Relaxed point defects in Hg2InAgSe4 (I-4)

Each is one defect in a periodic cell, named by the atoms that it adds and removes. Nearby atoms may have rearranged, and its site needn't be the most stable one. Unless it was free, the lattice is the bulk crystal's, which may come from another functional.

One Se vacancy (Ag6Hg12In6Se23, charge +2), relaxed in r2SCAN+rVV10:
47
Lattice="3.0403 -9.121 -6.1192 3.0403 9.121 -6.1192 9.121 -3.0403 6.1192" pbc="T T T"
Hg 6.167 -3.118 -9.312
Se 4.632 -4.575 -7.667
Se 7.611 -1.48 -7.693
Se 4.505 1.578 -7.709
In 5.603 -0.394 -6.577
In 6.087 -6.112 -6.168
Hg 9.015 -3.133 -6.087
Hg 15.116 -3.073 -6.122
In 12.14 0.03 -6.1
Hg 3.002 3.063 -6.007
Se 4.65 -7.674 -4.672
Se 10.584 -1.479 -4.655
Se 7.539 -4.662 -4.566
Se 4.59 -1.551 -4.564
Se 4.744 4.487 -4.624
Se 13.625 -4.578 -4.526
Hg 3.117 -6.188 -3.219
Ag 6.091 -9.127 -3.091
Ag 6.088 -3.113 -3.091
Ag 12.102 -2.966 -3.125
Hg 2.961 -0.022 -3.078
Hg 9.18 -6.119 -3.042
Hg 9.495 -0.308 -2.603
Ag 5.854 3.392 -2.595
Se 4.45 -4.509 -1.605
Se 4.541 1.495 -1.564
Se 10.625 -10.546 -1.499
Se 7.573 -7.657 -1.541
Se 10.658 -4.497 -1.534
Se 7.575 -1.654 -1.506
Se 1.506 -1.572 -1.509
Se 10.704 1.661 -1.486
Se 7.731 4.625 -1.476
Hg 6.411 -5.632 -0.367
Hg 12.126 -6.146 -0.026
In 9.159 -3.071 0.041
In 3.059 -2.993 -0.004
Hg 6.132 0.049 0.004
In 9.108 3.051 0.055
Se 10.607 -7.642 1.539
Se 4.527 -1.495 1.5
Se 7.689 -4.546 1.61
Se 10.554 -1.508 1.562
Se 7.692 1.495 1.556
Ag 9.211 -6.093 3.034
Hg 6.113 -2.912 3.02
Ag 9.144 0.024 3.148

One Se vacancy (Ag6Hg12In6Se23, charge -2), loosely relaxed in r2SCAN+rVV10:
47
Lattice="3.0403 -9.121 -6.1192 3.0403 9.121 -6.1192 9.121 -3.0403 6.1192" pbc="T T T"
Hg 6.144 -3.17 -9.215
Se 4.484 1.4 -7.817
Se 7.683 -1.615 -7.712
Se 4.604 -4.689 -7.637
In 6.23 0.109 -6.348
Hg 8.166 2.017 -6.238
In 6.153 -6.121 -6.071
Hg 3.223 -2.924 -6.1
In 12.143 -0.01 -6.086
Hg 9.371 -2.877 -5.917
Se 7.608 -4.53 -4.596
Se 4.891 -1.391 -4.617
Se 4.698 4.417 -4.643
Se 4.642 -7.555 -4.492
Se 13.673 -4.564 -4.532
Se 10.465 -1.056 -4.403
Ag 11.923 -2.934 -3.34
Hg 8.069 1.125 -3.293
Hg 3.132 -0.04 -3.09
Ag 12.047 3.054 -3.067
Hg 9.162 -6.07 -3.035
Hg 2.987 -5.91 -2.976
Ag 6.192 -9.051 -2.922
Ag 6.243 -2.976 -2.888
Ag 6.115 3.086 -2.914
Se 7.941 -1.494 -1.593
Se 10.578 1.479 -1.569
Se 10.636 -10.627 -1.48
Se 4.691 -4.558 -1.457
Se 10.728 -4.484 -1.534
Se 1.578 -1.632 -1.547
Se 7.653 -7.522 -1.397
Se 4.617 1.48 -1.449
Se 7.695 4.584 -1.424
Hg 12.088 -0.075 -0.1
In 9.04 -3.189 0.027
In 3.13 -3.086 -0.002
Hg 6.228 -0.304 -0.038
Hg 0.112 0.001 0.044
In 9.232 3.004 0.008
Se 7.475 -4.798 1.32
Se 10.654 -7.516 1.461
Se 10.579 -1.649 1.545
Se 7.645 1.526 1.49
Se 4.535 -1.559 1.595
Hg 6.288 -3.187 2.971
Ag 9.101 -0.029 3.018

One Se vacancy (Ag6Hg12In6Se23, charge +1, atomic moments summing to 0.7 μB), relaxed in r2SCAN+rVV10:
47
Lattice="3.0403 -9.121 -6.1192 3.0403 9.121 -6.1192 9.121 -3.0403 6.1192" pbc="T T T"
Hg 6.336 -3.013 -9.271
Se 4.669 -4.507 -7.69
Se 7.629 -1.372 -7.611
Se 4.565 1.763 -7.581
In 5.193 -0.67 -6.9
In 6.068 -6.098 -6.203
Hg 8.945 -3.118 -6.152
Hg 15.05 -3.056 -6.125
In 12.079 -0.023 -6.079
Se 4.636 -7.659 -4.701
Se 7.546 -4.695 -4.581
Se 4.61 -1.678 -4.554
Se 10.706 -1.672 -4.609
Se 4.74 4.497 -4.628
Se 13.64 -4.615 -4.521
Hg 3.106 -6.194 -3.224
Hg 3.048 -0.096 -3.204
Ag 6.077 -9.116 -3.117
Hg 9.151 -6.164 -3.018
Ag 6.186 -3.125 -3.027
Ag 12.311 -2.984 -2.905
Hg 9.6 -0.365 -2.69
Ag 5.888 3.416 -2.6
Se 4.445 -4.478 -1.612
Se 4.518 1.523 -1.621
Se 10.61 -10.511 -1.518
Se 7.522 -7.674 -1.498
Se 10.647 -4.518 -1.532
Se 7.625 -1.602 -1.498
Se 1.532 -1.494 -1.483
Se 10.632 1.684 -1.506
Se 7.749 4.671 -1.479
Hg 6.375 -5.604 -0.348
Hg 12.076 -6.216 0.02
In 9.17 -3.055 0.036
In 3.046 -2.975 -0.003
Hg 6.085 0.089 -0.048
Hg 12.025 0.077 0.123
In 9.068 3.069 0.059
Se 10.532 -7.669 1.549
Se 4.543 -1.481 1.49
Se 7.672 1.482 1.548
Se 7.737 -4.569 1.611
Se 10.54 -1.515 1.607
Hg 6.156 -2.92 2.966
Ag 9.258 -6.082 3.132
Ag 9.166 0.081 3.175

One Se vacancy (Ag6Hg12In6Se23, charge -1, atomic moments summing to 0.7 μB), loosely relaxed in r2SCAN+rVV10:
47
Lattice="3.0403 -9.121 -6.1192 3.0403 9.121 -6.1192 9.121 -3.0403 6.1192" pbc="T T T"
Hg 6.193 -3.133 -9.201
Se 4.529 1.458 -7.781
Se 4.599 -4.634 -7.673
Se 7.673 -1.493 -7.699
In 6.199 0.138 -6.263
In 6.186 -6.09 -6.183
Hg 3.11 -9.099 -6.103
Hg 3.13 -2.954 -6.13
Hg 9.262 -2.989 -6.055
In 12.089 0.024 -6.107
Hg 3.046 2.969 -6.11
Hg 8.148 2.235 -5.687
Se 4.688 -7.549 -4.602
Se 7.58 -4.552 -4.607
Se 4.814 -1.436 -4.634
Se 4.776 4.402 -4.556
Se 13.689 -4.568 -4.545
Se 10.506 -1.252 -4.476
Ag 6.525 2.753 -3.286
Ag 12.016 -2.981 -3.24
Hg 8.62 0.739 -3.177
Hg 3.078 -5.949 -3.063
Hg 3.13 -0.03 -3.085
Ag 6.2 -9.002 -2.982
Hg 9.031 -6.12 -2.963
Ag 6.117 -3.092 -2.94
Se 7.721 -1.486 -1.622
Se 4.7 1.595 -1.633
Se 10.601 -10.585 -1.491
Se 10.649 -4.481 -1.545
Se 1.573 -1.61 -1.548
Se 10.669 1.579 -1.498
Se 7.639 4.479 -1.544
Se 4.673 -4.662 -1.366
Se 7.48 -7.495 -1.291
In 3.098 -3.091 -0.01
In 9.031 -3.1 0
Hg 6.101 -0.115 -0.023
In 9.16 3.043 0.04
Se 7.468 -4.712 1.333
Se 10.621 -7.548 1.482
Se 10.558 -1.602 1.547
Se 7.605 1.55 1.539
Se 4.508 -1.541 1.566
Ag 9.041 -6.001 2.989
Hg 6.229 -3.123 2.998
Ag 9.09 -0.001 3.043

One Se vacancy (Ag6Hg12In6Se23, charge -3, atomic moments summing to 0.6 μB), relaxed in r2SCAN+rVV10:
47
Lattice="3.0403 -9.121 -6.1192 3.0403 9.121 -6.1192 9.121 -3.0403 6.1192" pbc="T T T"
Hg 6.18 -3.108 -9.144
Hg 5.992 3.128 -9.082
Se 4.625 1.338 -7.68
Se 4.595 -4.675 -7.648
Se 7.632 -1.502 -7.647
Hg 3.1 -9.122 -6.066
In 6.134 -6.116 -6.1
In 12.124 -0.052 -6.129
Hg 3.149 -2.981 -6.041
Hg 9.272 -2.9 -6.029
In 6.499 0.323 -5.979
Hg 8.453 2.42 -5.905
Se 4.81 -1.439 -4.672
Se 4.662 4.465 -4.652
Se 7.597 -4.56 -4.605
Se 4.632 -7.564 -4.529
Se 13.662 -4.601 -4.547
Se 10.526 -1.2 -4.454
Ag 12.052 -2.916 -3.237
Hg 7.967 1.041 -3.203
Hg 3.126 -0.113 -3.132
Ag 6.154 -9.114 -2.995
Hg 9.166 -6.085 -3.032
Ag 6.196 -2.933 -2.972
Ag 12.052 3.014 -3.043
Ag 6.084 3.101 -2.963
Se 4.627 -4.495 -1.554
Se 7.886 -1.526 -1.59
Se 10.524 1.424 -1.626
Se 10.654 -10.631 -1.529
Se 7.658 -7.604 -1.49
Se 10.723 -4.493 -1.549
Se 1.523 -1.613 -1.545
Se 4.583 1.491 -1.498
Se 7.682 4.539 -1.464
Hg 12.14 -0.073 -0.182
Hg 6.2 -0.228 -0.062
In 9.076 -3.165 0.014
In 3.093 -3.082 -0.046
In 9.235 2.974 -0.026
Se 7.524 -4.77 1.347
Se 10.588 -7.601 1.478
Se 4.534 -1.577 1.544
Se 10.615 -1.629 1.514
Se 7.663 1.514 1.48
Hg 6.238 -3.175 2.973
Ag 9.143 -0.038 2.995

One Ag vacancy (Ag5Hg12In6Se24, charge -1), relaxed in r2SCAN+rVV10:
47
Lattice="3.0403 -9.121 -6.1192 3.0403 9.121 -6.1192 9.121 -3.0403 6.1192" pbc="T T T"
Hg 6.177 -3.132 -9.261
Ag 9.13 -0.024 -9.189
Hg 6.081 3.039 -9.135
Se 4.571 -4.612 -7.666
Se 7.585 -1.486 -7.639
Se 4.562 1.453 -7.628
In 6.112 -6.106 -6.167
Hg 9.203 -3.134 -6.205
Hg 3.066 -3.019 -6.116
Hg 15.193 -3.041 -6.119
In 6.128 0.023 -6.086
In 12.149 -0.009 -6.127
In 6.054 6.057 -6.089
Hg 9.035 2.966 -6.022
Hg 3.124 3.139 -6.028
Se 4.622 -7.583 -4.606
Se 7.536 -4.562 -4.607
Se 13.637 -4.612 -4.594
Se 4.6 -1.476 -4.576
Se 10.661 -1.517 -4.603
Se 7.366 1.634 -4.454
Se 4.82 4.441 -4.459
Hg 9.109 -6.083 -3.08
Ag 6.089 -3.01 -3.059
Ag 12.165 -3.044 -3.075
Hg 9.04 0.071 -3.146
Ag 12.144 3.036 -3.078
Hg 9.011 5.978 -2.964
Hg 3.123 0.097 -2.929
Se 4.696 1.784 -1.664
Se 7.455 4.289 -1.673
Se 10.596 -10.613 -1.558
Se 7.584 -7.642 -1.513
Se 4.567 -4.498 -1.518
Se 10.614 -4.505 -1.531
Se 1.545 -1.575 -1.544
Se 7.614 -1.542 -1.522
Se 10.638 1.542 -1.523
Hg 5.987 0.09 -0.08
In 9.088 3.06 -0.052
In 9.11 -3.022 0.009
Se 10.598 -7.626 1.516
Se 7.627 -4.538 1.524
Se 4.54 -1.535 1.504
Se 10.632 -1.547 1.524
Se 7.653 1.522 1.515
Ag 9.134 -0.025 3.038

One Hg vacancy (Ag6Hg11In6Se24, charge -1, atomic moments summing to 0.7 μB), relaxed in r2SCAN+rVV10:
47
Lattice="3.0403 -9.121 -6.1192 3.0403 9.121 -6.1192 9.121 -3.0403 6.1192" pbc="T T T"
Hg 6.079 -3.006 -9.16
Se 4.856 1.66 -7.801
Se 7.608 -1.425 -7.651
Se 4.57 -4.583 -7.623
In 6.003 0.046 -6.16
Hg 3.172 2.873 -6.228
In 6.033 -6.113 -6.082
Hg 9.13 -3.01 -6.106
Hg 3.193 -9.031 -6.012
Se 7.525 -4.547 -4.588
Se 13.629 -4.525 -4.597
Se 4.621 -1.543 -4.598
Se 10.747 -1.535 -4.569
Se 7.581 1.486 -4.628
Se 4.57 4.583 -4.611
Se 4.459 -7.366 -4.446
Ag 6.004 -9.031 -3.184
Hg 3.029 -0.053 -3.057
Hg 9.137 0.004 -3.063
Ag 6.078 3.027 -3.142
Hg 9.082 -6.06 -3.029
Hg 9.131 6.086 -3.03
Ag 5.954 -3.157 -2.936
Ag 12.321 -2.924 -2.91
Se 4.275 -4.688 -1.695
Se 10.637 -10.596 -1.503
Se 7.581 -7.663 -1.513
Se 10.677 -4.492 -1.538
Se 1.48 -1.605 -1.524
Se 7.586 -1.612 -1.548
Se 4.527 1.586 -1.538
Se 10.668 1.551 -1.513
Se 7.591 4.478 -1.543
Hg 5.953 -5.921 -0.13
In 3.08 -3.109 -0.054
In 9.16 -9.057 0.048
In 9.131 -3.047 -0.004
Hg 6.093 0.022 -0.013
In 9.154 3.048 -0.004
Hg 12.023 -6.158 0.112
Se 7.652 -4.598 1.515
Se 4.489 -1.527 1.516
Se 10.601 -1.518 1.516
Se 7.66 1.548 1.538
Se 10.767 -7.844 1.676
Ag 9.199 -6.199 2.941
Ag 9.133 0.008 3.092

One In vacancy (Ag6Hg12In5Se24, charge -3), relaxed in r2SCAN+rVV10:
47
Lattice="3.0403 -9.121 -6.1192 3.0403 9.121 -6.1192 9.121 -3.0403 6.1192" pbc="T T T"
Hg 6.067 0.026 -12.124
Hg 6.357 -2.981 -9.064
Ag 9.002 -0.137 -9.067
Hg 5.867 2.982 -9.045
Se 4.597 -4.597 -7.667
Se 7.383 -1.301 -7.432
Se 4.829 1.284 -7.433
Hg 9.092 -2.845 -6.287
In 6.081 -6.081 -6.123
In 12.128 0.009 -6.12
In 6.08 6.054 -6.126
Hg 3.262 -2.931 -5.939
Hg 8.888 2.979 -5.947
Se 4.828 -1.243 -4.806
Se 7.338 1.26 -4.834
Se 7.583 -4.545 -4.637
Se 4.588 4.526 -4.639
Se 4.622 -7.548 -4.529
Se 13.634 -4.601 -4.51
Se 10.718 -1.508 -4.546
Ag 5.969 -2.951 -3.234
Hg 3.144 -0.231 -3.166
Hg 9.004 0.226 -3.194
Ag 6.173 2.903 -3.203
Ag 12.16 3.014 -3.069
Hg 9.1 6.042 -3.062
Hg 9.06 -6.031 -2.991
Ag 12.279 -2.887 -2.914
Se 4.561 -4.469 -1.583
Se 7.627 -1.589 -1.599
Se 4.517 1.561 -1.569
Se 10.621 -10.596 -1.53
Se 7.554 -7.654 -1.515
Se 10.675 -4.514 -1.514
Se 1.503 -1.555 -1.502
Se 10.625 1.54 -1.5
Se 7.574 4.456 -1.541
Hg 12.238 -0.213 -0.181
Hg 6.1 -0.004 -0.072
In 9.135 -3.021 -0.034
In 9.143 3.062 0.025
Se 10.628 -7.593 1.471
Se 7.639 -4.566 1.481
Se 10.597 -1.564 1.549
Se 4.493 -1.51 1.53
Se 7.623 1.555 1.531
Ag 9.135 0.019 3.047

One In vacancy (Ag6Hg12In5Se24, charge -2, atomic moments summing to 0.7 μB), relaxed in r2SCAN+rVV10:
47
Lattice="3.0403 -9.121 -6.1192 3.0403 9.121 -6.1192 9.121 -3.0403 6.1192" pbc="T T T"
Hg 6.075 0.031 -12.144
Ag 9.04 -0.089 -9.121
Hg 6.326 -2.97 -9.019
Hg 5.891 2.979 -9.028
Se 4.591 -4.6 -7.671
Se 7.476 -1.289 -7.456
Se 4.728 1.274 -7.5
Hg 9.095 -2.902 -6.21
In 6.086 -6.083 -6.135
In 6.076 6.039 -6.13
Hg 8.923 2.993 -5.954
Hg 3.269 -2.944 -5.924
Se 4.839 -1.216 -4.865
Se 7.338 1.299 -4.829
Se 7.553 -4.537 -4.612
Se 4.581 4.526 -4.608
Se 4.617 -7.538 -4.541
Se 13.651 -4.618 -4.527
Se 10.704 -1.474 -4.532
Ag 5.928 -2.906 -3.242
Hg 8.983 0.238 -3.161
Ag 6.168 2.933 -3.196
Hg 3.174 -0.265 -3.147
Hg 9.099 6.054 -3.058
Hg 9.062 -6.036 -2.99
Ag 12.225 -2.966 -2.989
Se 4.567 -4.477 -1.581
Se 7.618 -1.591 -1.606
Se 4.528 1.559 -1.578
Se 10.623 -10.594 -1.527
Se 7.55 -7.649 -1.504
Se 10.674 -4.536 -1.504
Se 1.508 -1.567 -1.505
Se 10.637 1.55 -1.505
Se 7.574 4.461 -1.528
Hg 12.21 -0.195 -0.14
Hg 6.102 -0.006 -0.072
In 9.103 -9.102 -0.001
In 9.139 -3.02 -0.039
In 9.135 3.039 0.033
Se 10.643 -7.599 1.487
Se 7.642 -4.549 1.491
Se 4.49 -1.524 1.523
Se 7.616 1.54 1.541
Se 10.613 -1.588 1.561
Ag 9.123 -6.099 3.028
Ag 9.145 0.004 3.039

One interstitial Se atom (Ag6Hg12In6Se25, charge -2), loosely relaxed in r2SCAN+rVV10:
49
Lattice="3.0403 -9.121 -6.1192 3.0403 9.121 -6.1192 9.121 -3.0403 6.1192" pbc="T T T"
Hg 6.21 -3.078 -9.092
Se 4.586 -4.639 -7.672
Se 7.676 -1.339 -7.658
Se 4.669 1.527 -7.656
Hg 9.301 -3.001 -6.259
Hg 8.432 2.925 -6.191
In 6.076 -6.129 -6.118
In 5.993 -0.098 -6.11
Hg 3.611 8.681 -5.86
Se 7.625 -4.536 -4.744
Se 4.616 4.533 -4.708
Se 13.714 -4.686 -4.556
Se 4.503 -1.548 -4.585
Se 10.808 -1.488 -4.632
Se 4.892 -7.676 -4.351
Se 7.324 1.422 -4.407
Hg 2.998 -6.142 -3.435
Ag 11.725 3.038 -3.407
Ag 6.217 -2.974 -3.175
Hg 9.278 0.05 -3.167
Hg 8.985 -6.198 -3.129
Ag 12.329 -3.001 -3.11
Hg 2.969 0.052 -2.938
Ag 6.133 3.355 -2.905
Se 8.415 -9.703 -2.555
Ag 6.178 -8.324 -2.17
Se 1.337 -1.779 -1.912
Se 4.523 -4.518 -1.844
Se 10.681 -4.476 -1.66
Se 7.714 -1.55 -1.599
Se 4.579 1.645 -1.608
Se 7.913 4.634 -1.571
Se 10.657 1.569 -1.497
Se 11.409 -10.662 -0.954
Se 7.84 -6.805 -0.835
In 2.908 -3.182 -0.376
In 9.269 -9.202 -0.223
Hg 12.073 -6.113 -0.069
In 9.086 -3.182 -0.065
Hg 5.904 -0.344 -0.075
Hg 12.113 -0.122 0.04
In 9.076 2.981 0.049
Se 3.89 -1.415 1.087
Se 7.286 -4.364 1.403
Se 7.532 1.427 1.449
Se 10.48 -7.592 1.488
Se 10.487 -1.604 1.497
Ag 8.976 -0.06 3.067
Hg 6.82 -2.682 3.241

One interstitial Se atom (Ag6Hg12In6Se25, charge -1, atomic moments summing to 0.7 μB), loosely relaxed in r2SCAN+rVV10:
49
Lattice="3.0403 -9.121 -6.1192 3.0403 9.121 -6.1192 9.121 -3.0403 6.1192" pbc="T T T"
Hg 6.206 -3.057 -9.083
Ag 9.113 0.776 -8.338
Se 4.588 -4.588 -7.625
Se 7.631 -1.338 -7.631
Se 4.696 1.537 -7.62
Hg 9.25 -3.033 -6.29
In 6.071 -6.11 -6.113
In 5.951 -0.129 -6.059
Hg 8.483 2.825 -6.15
Hg 3.425 8.784 -5.79
Se 7.603 -4.524 -4.724
Se 10.781 -1.511 -4.691
Se 4.452 -1.6 -4.563
Se 4.63 4.537 -4.633
Se 13.653 -4.686 -4.494
Se 4.79 -7.601 -4.378
Se 7.366 1.339 -4.376
Hg 2.975 -6.014 -3.336
Hg 9.104 -6.114 -3.224
Ag 6.164 -3.006 -3.153
Ag 12.308 -2.915 -3.084
Hg 9.372 0.024 -3.108
Hg 2.999 0.047 -2.955
Ag 6.234 3.322 -2.952
Se 8.148 -10.054 -2.774
Se 4.547 -4.505 -1.697
Se 10.703 -4.465 -1.664
Se 1.397 -1.708 -1.74
Se 4.569 1.717 -1.655
Se 7.75 -1.597 -1.645
Se 10.725 1.599 -1.495
Se 7.924 4.591 -1.524
Se 11.255 -10.613 -1.062
Se 7.874 -6.924 -1.004
In 9.099 -9.221 -0.361
Hg 6.068 -0.147 -0.263
In 2.956 -3.144 -0.189
In 9.115 -3.179 -0.053
Hg 11.966 -6.163 -0.029
Hg 12.133 -0.112 0.024
In 9.106 2.944 0.065
Se 3.96 -1.1 0.979
Se 7.344 -4.476 1.35
Se 10.397 -7.664 1.464
Se 10.516 -1.608 1.5
Se 7.583 1.375 1.476
Ag 8.861 -6.002 2.781
Ag 9.12 -0.012 3.079
Hg 6.856 -2.872 3.249

One interstitial Ag atom (Ag7Hg12In6Se24, charge +1), relaxed in r2SCAN+rVV10:
49
Lattice="3.0403 -9.121 -6.1192 3.0403 9.121 -6.1192 9.121 -3.0403 6.1192" pbc="T T T"
Hg 6.135 -3.074 -9.203
Ag 9.073 0.012 -9.164
Hg 6.017 3.042 -9.166
Se 4.538 -4.576 -7.696
Se 7.579 -1.467 -7.642
Se 4.559 1.447 -7.635
Hg 3.058 -9.105 -6.107
In 5.951 -6.068 -6.134
Hg 9.155 -2.936 -6.116
In 6.098 0.023 -6.107
Hg 9.085 3.03 -6.094
Hg 3.119 3.069 -6.085
In 6.084 6.064 -6.129
Se 4.575 -7.58 -4.558
Se 13.691 -4.564 -4.559
Se 7.477 -4.539 -4.586
Se 4.648 -1.559 -4.63
Se 10.722 -1.492 -4.555
Se 7.504 1.551 -4.54
Se 4.699 4.536 -4.54
Hg 2.907 -0.165 -3.255
Ag 12.2 -3.043 -3.084
Hg 9.131 0.054 -3.098
Hg 9.096 -6.082 -2.965
Ag 6.025 -2.99 -2.953
Ag 12.177 3.024 -3.042
Ag 6.096 3.039 -2.857
Se 10.641 -4.477 -1.566
Se 7.633 -1.543 -1.558
Se 4.37 1.488 -1.568
Se 10.59 -10.623 -1.506
Se 7.569 -7.668 -1.526
Se 4.532 -4.538 -1.53
Se 1.517 -1.586 -1.513
Se 10.676 1.539 -1.525
Se 7.77 4.601 -1.532
In 9.113 -9.104 -0.004
Hg 12.131 -6.071 -0.027
In 9.12 -3.03 -0.035
Hg 6.069 -0.048 -0.036
Ag 6.072 3.029 -0.003
In 9.247 3.047 0.009
Se 10.586 -7.596 1.512
Se 7.698 -4.586 1.497
Se 4.456 -1.483 1.518
Se 10.575 -1.506 1.486
Se 7.725 1.505 1.555
Hg 6.189 -2.925 2.842
Ag 9.155 -0.111 3.154

One interstitial Hg atom (Ag6Hg13In6Se24, charge +2), relaxed in r2SCAN+rVV10:
49
Lattice="3.0403 -9.121 -6.1192 3.0403 9.121 -6.1192 9.121 -3.0403 6.1192" pbc="T T T"
Se 4.644 1.413 -7.717
Hg 6.067 -3.075 -7.648
Se 4.343 -4.846 -7.521
Se 7.777 -1.31 -7.415
In 12.136 -0.042 -6.156
Hg 9.076 3.023 -6.11
In 6.025 -6.289 -6.04
In 6.076 0.141 -5.983
Hg 9.312 -3.137 -5.91
Se 13.389 -4.416 -4.823
Se 4.762 4.349 -4.833
Se 7.515 -4.656 -4.658
Se 4.591 -1.544 -4.66
Hg 3.002 6.052 -4.585
Se 4.511 -7.728 -4.534
Se 10.814 -1.547 -4.485
Se 7.513 1.629 -4.463
Ag 6.103 -9.273 -3.237
Ag 6.128 -3.026 -3.181
Hg 3.034 -6.035 -3.106
Hg 3.012 -0.106 -3.087
Hg 9.096 -0.04 -3.134
Hg 8.898 -6.208 -2.998
Ag 12.097 3.048 -3.048
Ag 12.158 -3.153 -2.86
Ag 5.961 3.061 -2.873
Se 10.67 -10.433 -1.68
Se 4.653 -4.553 -1.67
Se 7.564 4.644 -1.667
Se 10.508 -4.624 -1.585
Se 7.595 -1.594 -1.602
Se 10.562 1.567 -1.566
Se 7.448 -7.804 -1.515
Se 1.499 -1.629 -1.54
Se 4.466 1.481 -1.543
In 3.17 -3.083 -0.168
Hg 12.038 -0.184 -0.233
In 8.91 3.02 -0.186
In 9.077 -3.063 -0.067
Hg 6.1 -0.038 -0.052
Hg 11.936 -6.05 0.106
Se 4.557 -1.621 1.438
Se 7.66 -4.592 1.472
Se 10.613 -1.622 1.458
Se 7.535 1.597 1.468
Se 10.477 -7.662 1.572
Ag 9.155 0.065 2.712
Hg 6.221 -3.006 2.995
Hg 9.109 -2.903 5.908

One interstitial In atom (Ag6Hg12In7Se24, charge +3), loosely relaxed in r2SCAN+rVV10:
49
Lattice="3.0403 -9.121 -6.1192 3.0403 9.121 -6.1192 9.121 -3.0403 6.1192" pbc="T T T"
Hg 6.177 -3.137 -8.73
Se 7.681 -1.366 -7.667
Se 4.737 1.519 -7.746
Se 4.45 -4.688 -7.64
In 6.022 -6.092 -6.104
Hg 9.091 -3.055 -6.13
In 6.078 -0.015 -6.126
Hg 9.176 2.98 -6.026
Se 13.612 -4.706 -4.668
Se 4.588 4.568 -4.651
Se 7.479 -4.523 -4.637
Se 4.65 -1.602 -4.629
Se 10.812 -1.644 -4.64
Se 7.502 1.515 -4.564
Se 4.647 -7.551 -4.447
Hg 8.995 -0.289 -3.407
Hg 3.141 0.069 -3.38
Ag 6.201 -9.111 -3.114
Hg 3.136 -5.815 -3.122
Hg 9.218 5.955 -3.067
Hg 8.951 -6.007 -3.04
Ag 6.16 -2.984 -2.987
Ag 12.207 -2.99 -2.903
Ag 5.987 2.82 -2.908
Ag 12.189 3.04 -2.896
Se 7.466 4.534 -1.672
Se 10.619 -4.522 -1.591
Se 10.578 -10.588 -1.549
Se 7.593 -7.66 -1.498
Se 4.706 -4.521 -1.486
Se 7.663 -1.511 -1.5
Se 4.373 1.44 -1.496
Se 10.465 1.482 -1.449
Se 1.633 -1.518 -1.328
Hg 12.079 -0.514 -0.085
In 9.121 -9.092 0.002
Hg 12.076 -6.065 -0.016
In 9.101 -3.105 -0.043
Hg 6.068 0.014 -0.014
In 8.782 3.049 -0.048
In 12.136 2.951 -0.036
In 3.317 -3.046 0.074
Hg 12.071 -11.814 0.165
Se 10.531 -7.557 1.558
Se 7.742 -4.629 1.561
Se 4.657 -1.53 1.623
Se 10.418 -1.537 1.601
Se 7.492 1.565 1.576
Ag 8.955 0.062 3.048

One interstitial In atom (Ag6Hg12In7Se24, charge +2, atomic moments summing to 0.7 μB), relaxed in r2SCAN+rVV10:
49
Lattice="3.0403 -9.121 -6.1192 3.0403 9.121 -6.1192 9.121 -3.0403 6.1192" pbc="T T T"
Hg 6.077 -3.084 -9.179
Hg 6.072 2.894 -9.134
Se 4.545 -4.672 -7.707
Se 7.594 -1.451 -7.722
Se 4.521 1.443 -7.615
In 5.945 5.979 -6.275
In 6.068 -6.092 -6.158
In 6.092 -0.012 -6.161
Hg 3.143 -3.074 -6.125
Hg 9.095 -2.925 -6.124
Hg 3.019 3.014 -6.046
Hg 8.903 3.175 -6.007
In 12.193 -0.03 -5.908
Hg 3.342 8.993 -5.938
Se 7.514 -4.53 -4.67
Se 13.688 -4.531 -4.577
Se 4.629 -1.496 -4.612
Se 7.552 1.452 -4.583
Se 4.619 4.545 -4.591
Se 4.762 -7.606 -4.5
Se 10.669 -1.55 -4.511
In 9.148 -9.146 -3.157
Hg 9.125 -5.798 -3.072
Ag 12.183 -3.07 -3.058
Ag 6.066 -3.041 -3.11
Hg 3.034 0.003 -3.133
Ag 6.121 3.029 -3.099
Hg 9.083 5.788 -3.124
Ag 6.272 -9.218 -3.046
Hg 9.15 0.043 -3.006
Se 1.486 -1.585 -1.652
Se 4.536 -4.515 -1.627
Se 7.634 -1.626 -1.604
Se 4.513 1.602 -1.615
Se 10.7 -4.503 -1.471
Se 10.713 1.567 -1.55
Se 7.543 4.496 -1.494
Se 10.594 -10.722 -1.402
Se 7.682 -7.602 -1.404
Hg 6.12 0.041 -0.283
In 9.281 3.151 -0.111
In 9.152 -3.005 -0.021
Se 4.544 -1.676 1.344
Se 7.657 1.685 1.4
Se 7.717 -4.605 1.455
Se 10.728 -7.645 1.556
Se 10.518 -1.495 1.57
Ag 9.144 -6.168 2.946
Ag 8.967 0.009 3.059

Se in place of one Ag atom (Ag5Hg12In6Se25, charge +3), relaxed in r2SCAN+rVV10:
48
Lattice="3.0403 -9.121 -6.1192 3.0403 9.121 -6.1192 9.121 -3.0403 6.1192" pbc="T T T"
Hg 5.773 -2.811 -9.002
Se 4.491 -4.683 -7.713
Se 7.548 -1.343 -7.723
Se 4.54 1.5 -7.653
In 6.092 -6.002 -6.178
In 12.115 0.032 -6.105
In 6.063 0.088 -6.108
Hg 3.1 3.066 -6.061
Hg 8.803 -2.848 -5.997
Se 4.649 -7.57 -4.692
Se 13.579 -4.535 -4.744
Se 7.607 -4.661 -4.584
Se 4.726 -1.583 -4.637
Se 10.672 -1.573 -4.636
Se 7.706 1.452 -4.494
Se 4.507 4.754 -4.485
Hg 3.028 -0.123 -3.33
Ag 6.083 -9.047 -3.132
Hg 3.046 -6.136 -3.117
Ag 6.078 -3.192 -3.088
Ag 12.212 -3.041 -3.109
Se 6.106 3.004 -3.007
Hg 9.119 -6.087 -2.859
Hg 9.325 -0.189 -2.835
Se 7.604 -1.708 -1.561
Se 4.65 1.545 -1.595
Se 7.503 4.458 -1.618
Se 10.463 -10.679 -1.517
Se 7.518 -7.661 -1.494
Se 4.509 -4.548 -1.534
Se 10.706 -4.485 -1.53
Se 1.616 -1.483 -1.529
Se 10.699 1.597 -1.523
Hg 12.157 -6.114 0
Hg 6.13 -5.934 -0.007
In 9.184 -3.068 0.025
In 3.05 -3.041 -0.026
In 9.082 2.92 0.002
Hg 6.33 -0.137 0.095
Se 10.591 -7.629 1.528
Se 4.474 -1.465 1.478
Se 7.764 -4.616 1.589
Se 10.58 -1.475 1.553
Se 7.624 1.538 1.613
Hg 6.129 -2.986 2.781
Ag 8.974 -0.129 3.124
Ag 9.282 -6.086 3.155
Hg 9.136 -2.97 6.044
